Relaxed structures from a DFT study of Pd at the coincidence interface of Cu(111) with Si-terminated 3C-SiC(111)

They can include metastable forms and reference structures, such as a clean host or a free molecule. Learned potentials proposed many of the starting structures, and made any amorphous part.

A periodic cell (C36Cu90PdSi36), relaxed in r2SCAN with the first 31 atoms held:
163
Lattice="8.8487 2.1895 0 -6.3205 6.5684 0 0 0 24.6907" pbc="T T T"
Si -6.311 6.565 21.035
Si -2.102 2.193 21.056
Si 0.854 2.906 21.062
Si 3.801 3.646 21.059
Si -4.214 4.379 21.062
Si -1.255 5.106 21.078
Si 1.691 5.828 21.056
Si -3.354 7.295 21.056
Si -0.404 8.031 21.062
C 4.23 1.941 21.624
C 2.111 4.128 21.624
C 5.064 4.869 21.624
C 1.278 1.195 21.674
C 7.186 2.686 21.674
C -0.829 3.401 21.689
C -2.945 5.589 21.689
C 0.008 6.327 21.689
C 2.941 7.057 21.674
Cu 1.317 2.078 23.549
Cu -1.25 2.238 23.498
Cu 6.401 2.279 23.549
Cu -0.014 4.308 23.487
Cu -2.566 4.429 23.487
Cu -3.741 6.535 23.498
Cu 1.226 6.544 23.498
Cu -6.311 6.565 23.499
Cu -1.185 6.579 23.487
Cu 3.686 6.581 23.549
Cu 3.895 2.175 23.578
Cu 2.481 4.3 23.578
Cu 5.029 4.463 23.578
Cu -0.004 1.445 0.9
Cu 5.103 1.449 0.901
Cu 2.561 1.451 0.908
Cu -1.275 3.643 0.876
Cu 1.259 3.611 0.9
Cu 3.806 3.64 0.918
Cu 6.323 3.656 0.91
Cu -5.038 5.847 0.9
Cu -2.499 5.848 0.875
Cu 0.022 5.806 0.875
Cu 2.533 5.812 0.908
Cu 5.054 5.859 0.902
Cu 1.291 8.007 0.899
Cu -1.242 5.092 2.948
Cu 1.287 0.718 2.963
Cu -2.515 2.912 2.963
Cu 0.01 2.899 2.959
Cu 2.548 2.899 2.968
Cu 5.083 2.903 2.971
Cu 7.605 2.903 2.962
Cu -3.766 5.105 2.956
Cu 1.282 5.082 2.959
Cu 3.812 5.096 2.971
Cu -2.494 7.285 2.959
Cu 0.033 7.274 2.954
Cu 2.554 7.282 2.96
Cu -1.245 2.17 5.024
Cu 1.289 2.166 5.022
Cu 3.825 2.169 5.02
Cu 6.354 2.163 5.019
Cu 2.556 4.347 5.022
Cu -2.5 4.361 5.028
Cu 0.025 4.35 5.027
Cu 5.08 4.357 5.027
Cu -6.29 6.544 5.013
Cu -1.224 6.543 5.021
Cu 1.298 6.534 5.016
Cu 3.825 6.546 5.017
Cu -3.753 6.55 5.015
Cu 0.028 1.425 7.064
Cu 2.574 1.432 7.075
Cu 5.094 1.437 7.08
Cu -1.236 3.617 7.099
Cu 1.3 3.604 7.091
Cu 3.825 3.618 7.1
Cu 6.345 3.62 7.084
Cu -5.007 5.812 7.055
Cu -2.478 5.816 7.091
Cu 0.043 5.795 7.093
Cu 2.569 5.792 7.074
Cu 5.087 5.809 7.095
Cu 1.304 7.987 7.057
Cu 1.316 0.7 9.1
Cu 0.027 2.858 9.143
Cu 7.613 2.868 9.104
Cu 1.318 5.024 9.14
Cu -3.73 5.092 9.132
Cu 0.04 7.264 9.106
Cu 2.602 7.264 9.075
Cu -2.506 2.888 9.161
Cu 2.583 2.861 9.164
Cu 5.089 2.896 9.168
Cu -1.21 5.065 9.176
Cu 3.831 5.07 9.172
Cu -2.459 7.273 9.155
Cu -6.256 6.56 11.118
Cu -1.272 2.115 11.191
Cu 6.334 2.121 11.198
Cu 1.271 2.165 11.22
Pd 1.376 6.494 11.234
Cu -3.738 6.591 11.188
Cu 3.937 6.558 11.197
Cu 0.026 4.278 11.274
Cu 2.636 4.274 11.31
Cu 5.12 4.329 11.341
Cu -2.468 4.362 11.269
Cu -1.22 6.502 11.272
Cu 3.841 2.128 11.362
Si 0.007 0.006 13.446
Si 2.943 0.741 13.45
Si 0.837 2.945 13.444
Si 6.748 4.368 13.445
Si -1.263 5.112 13.44
Si 3.8 3.655 13.464
Si -4.186 4.386 13.453
Si 1.693 5.865 13.479
Si -0.425 8.011 13.45
C 1.262 1.235 14.103
C 4.215 1.949 14.11
C 7.165 2.666 14.103
C -0.847 3.41 14.11
C 2.111 4.153 14.104
C 5.068 4.868 14.11
C -2.941 5.609 14.116
C -0.002 6.32 14.128
C 2.973 7.066 14.114
Si 1.267 1.226 15.999
Si 4.217 1.949 16.012
Si 7.168 2.672 15.999
Si -0.84 3.408 16.006
Si 2.115 4.143 16.01
Si 5.066 4.866 16.011
Si -2.942 5.603 16.009
Si 0.002 6.325 16.017
Si 2.964 7.061 16.006
C -0.419 1.704 16.626
C 2.532 2.438 16.631
C 5.486 3.163 16.632
C -2.523 3.898 16.637
C 0.426 4.621 16.638
C 3.38 5.357 16.633
C -4.627 6.092 16.63
C -1.68 6.816 16.643
C 1.273 7.541 16.629
Si -0.415 1.703 18.52
Si 2.536 2.433 18.53
Si 5.486 3.164 18.53
Si -2.523 3.896 18.536
Si 0.428 4.618 18.537
Si 3.378 5.352 18.531
Si -4.627 6.084 18.522
Si -1.676 6.813 18.539
Si 1.272 7.541 18.522
C 3.8 3.649 19.145
C -6.313 6.568 19.143
C -2.095 2.192 19.151
C 0.847 2.911 19.154
C -4.211 4.385 19.154
C -1.257 5.109 19.169
C 1.689 5.841 19.151
C -3.365 7.294 19.153
C -0.406 8.029 19.155

A periodic cell (C36Cu90PdSi36), relaxed in r2SCAN with the first 31 atoms held:
163
Lattice="8.8487 2.1895 0 -6.3205 6.5684 0 0 0 24.6907" pbc="T T T"
Si -6.311 6.565 21.035
Si -2.102 2.193 21.056
Si 0.854 2.906 21.062
Si 3.801 3.646 21.059
Si -4.214 4.379 21.062
Si -1.255 5.106 21.078
Si 1.691 5.828 21.056
Si -3.354 7.295 21.056
Si -0.404 8.031 21.062
C 4.23 1.941 21.624
C 2.111 4.128 21.624
C 5.064 4.869 21.624
C 1.278 1.195 21.674
C 7.186 2.686 21.674
C -0.829 3.401 21.689
C -2.945 5.589 21.689
C 0.008 6.327 21.689
C 2.941 7.057 21.674
Cu 1.317 2.078 23.549
Cu -1.25 2.238 23.498
Cu 6.401 2.279 23.549
Cu -0.014 4.308 23.487
Cu -2.566 4.429 23.487
Cu -3.741 6.535 23.498
Cu 1.226 6.544 23.498
Cu -6.311 6.565 23.499
Cu -1.185 6.579 23.487
Cu 3.686 6.581 23.549
Cu 3.895 2.175 23.578
Cu 2.481 4.3 23.578
Cu 5.029 4.463 23.578
Cu -0.005 1.451 0.899
Cu 2.56 1.455 0.906
Cu 5.103 1.456 0.899
Cu -1.276 3.648 0.877
Cu 1.257 3.615 0.9
Cu 3.803 3.645 0.915
Cu 6.322 3.662 0.908
Cu 0.02 5.811 0.875
Cu 2.53 5.817 0.906
Cu -5.04 5.852 0.897
Cu -2.5 5.853 0.874
Cu 5.053 5.864 0.901
Cu 1.289 8.013 0.897
Cu 1.284 0.728 2.958
Cu -2.518 2.923 2.962
Cu 0.006 2.91 2.961
Cu 2.544 2.907 2.967
Cu 5.077 2.916 2.966
Cu 7.6 2.915 2.958
Cu -3.769 5.117 2.952
Cu -1.246 5.102 2.95
Cu 1.278 5.091 2.956
Cu 3.808 5.106 2.965
Cu -2.494 7.295 2.955
Cu 0.029 7.286 2.951
Cu 2.55 7.293 2.955
Cu -1.252 2.186 5.025
Cu 1.282 2.177 5.021
Cu 3.822 2.182 5.018
Cu 6.341 2.185 5.011
Cu -2.505 4.378 5.029
Cu 0.02 4.366 5.03
Cu 2.548 4.355 5.013
Cu 5.072 4.377 5.025
Cu 1.291 6.549 5.008
Cu -6.296 6.563 5.005
Cu -3.751 6.57 5.007
Cu -1.227 6.56 5.024
Cu 3.821 6.562 5.006
Cu -4.995 5.847 7.024
Cu 2.561 5.785 7.035
Cu 1.273 8.023 7.028
Cu 0.017 1.445 7.068
Cu 2.57 1.458 7.076
Cu 5.088 1.455 7.087
Cu -1.244 3.641 7.103
Cu 1.289 3.618 7.093
Cu 3.822 3.631 7.096
Cu 6.331 3.65 7.083
Cu -2.477 5.837 7.092
Cu 0.042 5.817 7.097
Cu 5.077 5.835 7.095
Cu 1.319 0.761 9.108
Cu 7.588 2.928 9.112
Cu -3.709 5.12 9.142
Cu 0.011 7.273 9.141
Pd 2.578 7.275 9.096
Cu -2.512 2.917 9.166
Cu 0.017 2.895 9.151
Cu 2.577 2.9 9.179
Cu 5.091 2.909 9.18
Cu 1.293 5.037 9.165
Cu -1.22 5.093 9.183
Cu 3.847 5.053 9.175
Cu -2.472 7.305 9.162
Cu -6.282 6.571 11.149
Cu -1.285 2.146 11.2
Cu 6.358 2.106 11.213
Cu 1.257 2.216 11.222
Cu 1.353 6.505 11.216
Cu -3.755 6.628 11.187
Cu 3.907 6.579 11.22
Cu 0.022 4.347 11.287
Cu -2.478 4.397 11.276
Cu 2.588 4.373 11.342
Cu -1.206 6.541 11.28
Cu 3.823 2.18 11.355
Cu 5.107 4.349 11.354
Si -1.257 5.108 13.438
Si 0.006 0.007 13.458
Si 2.943 0.738 13.451
Si 0.841 2.94 13.456
Si 3.801 3.65 13.47
Si -4.188 4.38 13.455
Si 6.748 4.364 13.453
Si 1.701 5.843 13.458
Si -0.422 8.005 13.454
C 1.264 1.23 14.112
C 4.218 1.942 14.112
C 7.163 2.663 14.111
C -0.846 3.405 14.114
C 2.115 4.141 14.118
C 5.068 4.865 14.116
C -2.938 5.603 14.112
C 0.009 6.313 14.12
C 2.967 7.059 14.106
Si 1.269 1.222 16.004
Si 4.218 1.945 16.014
Si 7.167 2.669 16.004
Si -0.839 3.404 16.01
Si 2.116 4.137 16.016
Si 5.066 4.863 16.015
Si -2.941 5.598 16.008
Si 0.008 6.32 16.012
Si 2.962 7.056 16.003
C -0.418 1.7 16.629
C 2.534 2.432 16.637
C 5.485 3.159 16.636
C -2.522 3.895 16.638
C 0.427 4.617 16.64
C 3.38 5.354 16.636
C -4.627 6.086 16.628
C -1.676 6.811 16.64
C 1.274 7.537 16.629
Si -0.415 1.701 18.522
Si 2.537 2.429 18.533
Si 5.486 3.161 18.532
Si -2.522 3.894 18.537
Si 0.428 4.616 18.538
Si 3.378 5.351 18.532
Si -4.626 6.081 18.522
Si -1.674 6.81 18.537
Si 1.272 7.538 18.522
C 3.8 3.647 19.146
C -6.312 6.566 19.143
C -2.094 2.19 19.152
C 0.848 2.909 19.155
C -4.21 4.383 19.155
C -1.256 5.107 19.17
C 1.689 5.839 19.152
C -3.363 7.291 19.153
C -0.405 8.027 19.155

A periodic cell (C36Cu90PdSi36), relaxed in r2SCAN with the first 31 atoms held:
163
Lattice="8.8487 2.1895 0 -6.3205 6.5684 0 0 0 24.6907" pbc="T T T"
Si -6.311 6.565 21.035
Si -2.102 2.193 21.056
Si 0.854 2.906 21.062
Si 3.801 3.646 21.059
Si -4.214 4.379 21.062
Si -1.255 5.106 21.078
Si 1.691 5.828 21.056
Si -3.354 7.295 21.056
Si -0.404 8.031 21.062
C 4.23 1.941 21.624
C 2.111 4.128 21.624
C 5.064 4.869 21.624
C 1.278 1.195 21.674
C 7.186 2.686 21.674
C -0.829 3.401 21.689
C -2.945 5.589 21.689
C 0.008 6.327 21.689
C 2.941 7.057 21.674
Cu 1.317 2.078 23.549
Cu -1.25 2.238 23.498
Cu 6.401 2.279 23.549
Cu -0.014 4.308 23.487
Cu -2.566 4.429 23.487
Cu -3.741 6.535 23.498
Cu 1.226 6.544 23.498
Cu -6.311 6.565 23.499
Cu -1.185 6.579 23.487
Cu 3.686 6.581 23.549
Cu 3.895 2.175 23.578
Cu 2.481 4.3 23.578
Cu 5.029 4.463 23.578
Cu -0.005 1.448 0.897
Cu 2.562 1.454 0.907
Cu 5.103 1.453 0.903
Cu -1.275 3.647 0.874
Cu 1.259 3.614 0.899
Cu 3.806 3.643 0.916
Cu 6.322 3.66 0.908
Cu 0.022 5.81 0.875
Cu 2.533 5.815 0.907
Cu -5.04 5.85 0.898
Cu -2.5 5.852 0.873
Cu 5.054 5.864 0.9
Cu 1.29 8.009 0.898
Cu -1.244 5.101 2.944
Cu 1.285 0.724 2.958
Cu -2.516 2.92 2.957
Cu 0.008 2.906 2.953
Cu 2.549 2.905 2.968
Cu 5.081 2.91 2.973
Cu 7.602 2.908 2.959
Cu -3.769 5.116 2.955
Cu 1.283 5.089 2.955
Cu 3.814 5.104 2.967
Cu -2.495 7.291 2.961
Cu 0.031 7.281 2.957
Cu 2.551 7.288 2.959
Cu -1.249 2.179 5.013
Cu 1.288 2.175 5.012
Cu 3.825 2.177 5.027
Cu 6.351 2.173 5.023
Cu -2.505 4.377 5.018
Cu 0.024 4.362 5.016
Cu 2.562 4.36 5.015
Cu 5.083 4.369 5.025
Cu 1.295 6.54 5.017
Cu -6.293 6.551 5.008
Cu -3.758 6.566 5.018
Cu -1.228 6.554 5.027
Cu 3.823 6.557 5.012
Cu 0.026 1.42 7.038
Cu 5.099 1.446 7.097
Cu 2.568 1.454 7.084
Cu -1.258 3.645 7.066
Cu 1.319 3.634 7.057
Cu 3.836 3.629 7.101
Cu 6.348 3.633 7.085
Cu -5.014 5.819 7.055
Cu -2.492 5.837 7.092
Cu 0.037 5.806 7.095
Cu 2.571 5.809 7.073
Cu 5.082 5.823 7.087
Cu 1.299 7.991 7.059
Cu 1.331 0.68 9.106
Cu 7.594 2.855 9.108
Cu -3.744 5.102 9.14
Cu 0.058 7.264 9.142
Cu 2.586 7.268 9.103
Cu -2.547 2.904 9.164
Pd 0.03 2.883 9.155
Cu 2.612 2.892 9.187
Cu 5.097 2.903 9.183
Cu -1.238 5.121 9.178
Cu 1.33 5.093 9.155
Cu 3.825 5.083 9.172
Cu -2.46 7.297 9.165
Cu -6.278 6.551 11.118
Cu -1.298 2.125 11.221
Cu 6.359 2.097 11.216
Cu 1.377 6.514 11.186
Cu -3.739 6.605 11.191
Cu 3.899 6.576 11.198
Cu 1.29 2.181 11.274
Cu 5.092 4.349 11.35
Cu -2.476 4.379 11.269
Cu 0.03 4.357 11.317
Cu 2.583 4.363 11.343
Cu -1.193 6.532 11.277
Cu 3.837 2.166 11.371
Si 0.002 0.004 13.444
Si -4.186 4.381 13.449
Si -1.255 5.109 13.434
Si 2.939 0.741 13.452
Si 0.843 2.943 13.471
Si 3.799 3.652 13.473
Si 6.748 4.366 13.456
Si 1.701 5.843 13.451
Si -0.428 8.008 13.455
C 1.259 1.227 14.112
C 4.213 1.944 14.114
C 7.161 2.663 14.109
C -0.846 3.407 14.117
C 2.116 4.145 14.125
C 5.068 4.866 14.114
C -2.937 5.606 14.108
C 0.01 6.316 14.117
C 2.968 7.059 14.102
Si 1.266 1.221 16.005
Si 4.216 1.946 16.015
Si 7.166 2.669 16.003
Si -0.839 3.406 16.012
Si 2.116 4.14 16.02
Si 5.065 4.864 16.014
Si -2.941 5.599 16.005
Si 0.008 6.322 16.009
Si 2.962 7.056 15.998
C -0.42 1.701 16.629
C 2.532 2.433 16.637
C 5.485 3.16 16.635
C -2.523 3.896 16.638
C 0.427 4.62 16.641
C 3.381 5.356 16.636
C -4.627 6.085 16.627
C -1.676 6.812 16.638
C 1.275 7.538 16.628
Si -0.416 1.701 18.522
Si 2.536 2.43 18.533
Si 5.486 3.162 18.532
Si -2.523 3.894 18.537
Si 0.428 4.617 18.538
Si 3.378 5.352 18.532
Si -4.626 6.081 18.521
Si -1.674 6.811 18.536
Si 1.273 7.538 18.521
C 3.8 3.648 19.146
C -6.312 6.566 19.142
C -2.095 2.19 19.152
C 0.847 2.91 19.155
C -4.211 4.384 19.155
C -1.256 5.107 19.17
C 1.689 5.84 19.152
C -3.364 7.291 19.152
C -0.405 8.027 19.154

A slab (C36Cu91PdSi36, net moment 3.8 μB), relaxed in r2SCAN with the first 31 atoms held:
164
Lattice="8.8487 2.1895 0 -6.3205 6.5684 0 0 0 35.41" pbc="T T F"
Si -2.102 2.193 14.074
Si 0.854 2.906 14.081
Si 3.801 3.646 14.077
Si -4.214 4.379 14.081
Si -1.255 5.105 14.096
Si 1.691 5.828 14.074
Si -6.311 6.565 14.053
Si -3.354 7.295 14.074
Si -0.404 8.031 14.081
C 4.23 1.941 14.643
C 2.111 4.127 14.643
C 5.064 4.869 14.643
C 1.278 1.195 14.693
C 7.186 2.686 14.693
C -0.829 3.401 14.708
C -2.944 5.589 14.708
C 0.008 6.327 14.708
C 2.941 7.057 14.693
Cu -1.25 2.238 16.516
Cu -0.014 4.308 16.505
Cu -2.566 4.429 16.505
Cu -3.741 6.535 16.516
Cu 1.226 6.544 16.516
Cu -6.311 6.565 16.517
Cu -1.185 6.579 16.505
Cu 1.317 2.078 16.568
Cu 3.895 2.175 16.596
Cu 6.401 2.278 16.568
Cu 2.481 4.3 16.596
Cu 5.029 4.463 16.596
Cu 3.686 6.581 16.568
Pd -0.413 1.702 4.728
Si 3.808 3.62 6.428
Si -4.188 4.393 6.422
Si 1.672 5.842 6.422
Si -0.018 0.108 6.515
Si 2.95 0.731 6.526
Si 5.914 1.464 6.526
Si -1.992 2.157 6.513
Si 0.771 2.841 6.514
Si -1.252 5.095 6.524
C 2.087 4.105 6.986
C 5.104 4.852 6.986
C 2.948 7.095 6.982
C 4.223 1.944 7.116
C -2.942 5.591 7.107
C 0.012 6.321 7.107
C 1.295 1.208 7.21
C 7.155 2.659 7.21
C -0.84 3.424 7.213
Si 4.223 1.944 9.023
Si 2.102 4.119 8.966
Si 5.083 4.857 8.966
Si -2.942 5.591 9.019
Si 0.012 6.32 9.019
Si 2.954 7.071 8.961
Si 1.279 1.212 9.074
Si 7.168 2.67 9.074
Si -0.836 3.408 9.077
C 3.379 5.351 9.547
C 2.541 2.44 9.644
C 5.479 3.169 9.644
C -2.532 3.888 9.646
C 0.441 4.621 9.646
C -4.629 6.067 9.638
C -1.674 6.806 9.639
C 1.281 7.529 9.638
C -0.412 1.699 9.676
Si 2.539 2.435 11.549
Si 5.483 3.167 11.549
Si 3.378 5.349 11.515
Si -4.628 6.071 11.541
Si -1.673 6.808 11.549
Si 1.277 7.533 11.541
Si -0.412 1.7 11.561
Si -2.528 3.889 11.554
Si 0.436 4.617 11.554
C 3.799 3.654 12.148
C -2.095 2.189 12.167
C 0.852 2.912 12.17
C -1.255 5.104 12.173
C 1.697 5.837 12.155
C -6.311 6.562 12.158
C 4.634 6.565 12.157
C -3.364 7.29 12.155
C -0.405 8.028 12.158
Cu -0.008 1.449 18.612
Cu 2.556 1.456 18.619
Cu 5.099 1.453 18.613
Cu -1.278 3.648 18.587
Cu 1.256 3.616 18.612
Cu 3.802 3.643 18.628
Cu 6.32 3.659 18.62
Cu 0.019 5.811 18.586
Cu 2.531 5.816 18.62
Cu -5.043 5.851 18.612
Cu -2.504 5.853 18.586
Cu 5.051 5.863 18.613
Cu 1.288 8.01 18.612
Cu 1.271 0.723 20.68
Cu -2.524 2.916 20.675
Cu -0.003 2.906 20.672
Cu 2.533 2.908 20.686
Cu 5.068 2.907 20.688
Cu 7.592 2.906 20.681
Cu -3.782 5.111 20.673
Cu -1.257 5.1 20.66
Cu 1.269 5.092 20.674
Cu 3.801 5.102 20.688
Cu -2.512 7.29 20.674
Cu 0.017 7.281 20.673
Cu 2.54 7.288 20.681
Cu -1.264 2.175 22.739
Cu 1.264 2.175 22.741
Cu 3.797 2.175 22.74
Cu 6.328 2.171 22.741
Cu -2.524 4.368 22.735
Cu 0 4.363 22.735
Cu 2.531 4.365 22.74
Cu 5.062 4.366 22.74
Cu -3.785 6.557 22.739
Cu -1.257 6.553 22.735
Cu 1.27 6.55 22.739
Cu 3.799 6.557 22.741
Cu 2.533 8.743 22.744
Cu -0.001 1.446 24.804
Cu 2.528 1.447 24.803
Cu 5.057 1.445 24.805
Cu -1.265 3.636 24.802
Cu 1.264 3.636 24.803
Cu 3.793 3.635 24.803
Cu 6.32 3.634 24.804
Cu -5.054 5.826 24.805
Cu -2.526 5.826 24.803
Cu 0.001 5.824 24.804
Cu 2.53 5.825 24.805
Cu 5.057 5.825 24.803
Cu 1.265 8.012 24.806
Cu 1.26 0.711 26.86
Cu -2.531 2.899 26.861
Cu -0.004 2.9 26.86
Cu 2.525 2.899 26.861
Cu 5.053 2.898 26.861
Cu 7.58 2.897 26.861
Cu -3.794 5.089 26.86
Cu -1.267 5.087 26.861
Cu 1.262 5.088 26.862
Cu 3.79 5.088 26.862
Cu -2.532 7.277 26.861
Cu -0.003 7.276 26.862
Cu 2.527 7.278 26.861
Cu -1.267 2.167 28.902
Cu 1.26 2.169 28.902
Cu 3.789 2.167 28.903
Cu 6.316 2.166 28.903
Cu -2.531 4.356 28.903
Cu -0.002 4.357 28.903
Cu 2.526 4.357 28.904
Cu 5.054 4.356 28.904
Cu -3.796 6.547 28.901
Cu -1.267 6.546 28.903
Cu 1.262 6.547 28.903
Cu 3.79 6.546 28.903
Cu 2.524 8.736 28.902

A slab (C36Cu91PdSi36, net moment 6.2 μB), relaxed in r2SCAN with the first 31 atoms held:
164
Lattice="8.8487 2.1895 0 -6.3205 6.5684 0 0 0 35.41" pbc="T T F"
Si -2.102 2.193 14.074
Si 0.854 2.906 14.081
Si 3.801 3.646 14.077
Si -4.214 4.379 14.081
Si -1.255 5.105 14.096
Si 1.691 5.828 14.074
Si -6.311 6.565 14.053
Si -3.354 7.295 14.074
Si -0.404 8.031 14.081
C 4.23 1.941 14.643
C 2.111 4.127 14.643
C 5.064 4.869 14.643
C 1.278 1.195 14.693
C 7.186 2.686 14.693
C -0.829 3.401 14.708
C -2.944 5.589 14.708
C 0.008 6.327 14.708
C 2.941 7.057 14.693
Cu -1.25 2.238 16.516
Cu -0.014 4.308 16.505
Cu -2.566 4.429 16.505
Cu -3.741 6.535 16.516
Cu 1.226 6.544 16.516
Cu -6.311 6.565 16.517
Cu -1.185 6.579 16.505
Cu 1.317 2.078 16.568
Cu 3.895 2.175 16.596
Cu 6.401 2.278 16.568
Cu 2.481 4.3 16.596
Cu 5.029 4.463 16.596
Cu 3.686 6.581 16.568
Pd 2.116 4.134 4.734
Si -4.2 4.379 6.444
Si -1.26 5.107 6.444
Si -3.36 7.291 6.444
Si -0.001 0 6.457
Si 5.914 1.463 6.461
Si -2.096 2.178 6.461
Si 0.936 3 6.555
Si 3.687 3.679 6.558
Si 1.722 5.719 6.556
C 1.275 1.235 7.051
C 4.211 1.961 7.057
C 7.172 2.673 7.096
C -0.814 3.405 7.057
C 5.046 4.854 7.058
C -2.94 5.593 7.079
C 0.026 6.309 7.056
C 2.949 7.033 7.051
C 2.115 4.133 7.408
Si 1.276 1.223 8.998
Si 4.217 1.95 9.005
Si 7.172 2.673 8.998
Si -0.826 3.406 9.003
Si 5.056 4.861 9.005
Si -2.94 5.593 8.986
Si 0.015 6.314 9.003
Si 2.956 7.042 8.998
Si 2.115 4.132 9.194
C -0.411 1.701 9.617
C 5.487 3.16 9.621
C -2.519 3.89 9.609
C -4.628 6.079 9.599
C -1.674 6.809 9.609
C 1.274 7.537 9.617
C 2.542 2.402 9.685
C 0.404 4.625 9.69
C 3.397 5.369 9.685
Si -0.411 1.702 11.53
Si 5.486 3.162 11.538
Si -2.521 3.892 11.539
Si -4.626 6.078 11.525
Si -1.673 6.809 11.539
Si 1.273 7.536 11.53
Si 2.542 2.412 11.57
Si 0.414 4.621 11.575
Si 3.39 5.36 11.57
C -6.311 6.565 12.142
C -2.092 2.189 12.151
C 0.849 2.908 12.168
C 3.803 3.645 12.158
C -4.201 4.389 12.167
C -1.266 5.109 12.182
C 1.69 5.841 12.165
C -3.36 7.278 12.164
C -0.406 8.026 12.153
Cu -0.008 1.449 18.612
Cu 2.555 1.457 18.62
Cu 5.099 1.454 18.613
Cu -1.278 3.648 18.587
Cu 1.256 3.616 18.612
Cu 3.802 3.644 18.628
Cu 6.32 3.659 18.62
Cu 0.019 5.812 18.586
Cu 2.531 5.816 18.62
Cu -5.043 5.852 18.612
Cu -2.504 5.853 18.586
Cu 5.051 5.863 18.614
Cu 1.288 8.01 18.612
Cu 1.27 0.724 20.68
Cu -2.525 2.916 20.676
Cu -0.003 2.907 20.672
Cu 2.533 2.909 20.686
Cu 5.068 2.908 20.688
Cu 7.592 2.907 20.681
Cu -3.783 5.111 20.673
Cu -1.257 5.1 20.66
Cu 1.269 5.092 20.674
Cu 3.801 5.102 20.688
Cu -2.513 7.291 20.674
Cu 0.017 7.281 20.673
Cu 2.539 7.288 20.681
Cu -1.264 2.176 22.739
Cu 1.263 2.176 22.741
Cu 3.797 2.176 22.74
Cu 6.327 2.172 22.741
Cu -2.524 4.369 22.735
Cu 0 4.364 22.735
Cu 2.53 4.366 22.74
Cu 5.061 4.366 22.74
Cu -3.786 6.558 22.739
Cu -1.257 6.554 22.735
Cu 1.269 6.551 22.739
Cu 3.798 6.558 22.741
Cu 2.532 8.743 22.744
Cu -0.002 1.447 24.804
Cu 2.528 1.448 24.803
Cu 5.057 1.446 24.805
Cu -1.265 3.636 24.802
Cu 1.263 3.637 24.803
Cu 3.792 3.636 24.803
Cu 6.32 3.635 24.804
Cu -5.054 5.827 24.805
Cu -2.527 5.827 24.803
Cu 0.001 5.825 24.804
Cu 2.529 5.826 24.805
Cu 5.057 5.826 24.803
Cu 1.265 8.013 24.806
Cu 1.259 0.712 26.86
Cu -2.532 2.899 26.861
Cu -0.005 2.9 26.86
Cu 2.525 2.899 26.861
Cu 5.052 2.899 26.862
Cu 7.579 2.898 26.861
Cu -3.794 5.089 26.86
Cu -1.267 5.088 26.861
Cu 1.262 5.089 26.862
Cu 3.79 5.089 26.862
Cu -2.532 7.278 26.861
Cu -0.004 7.277 26.862
Cu 2.527 7.279 26.861
Cu -1.268 2.168 28.902
Cu 1.26 2.169 28.902
Cu 3.788 2.168 28.903
Cu 6.316 2.167 28.903
Cu -2.531 4.357 28.903
Cu -0.003 4.358 28.903
Cu 2.526 4.358 28.904
Cu 5.053 4.357 28.904
Cu -3.797 6.547 28.901
Cu -1.268 6.547 28.904
Cu 1.261 6.547 28.903
Cu 3.79 6.547 28.903
Cu 2.524 8.737 28.902
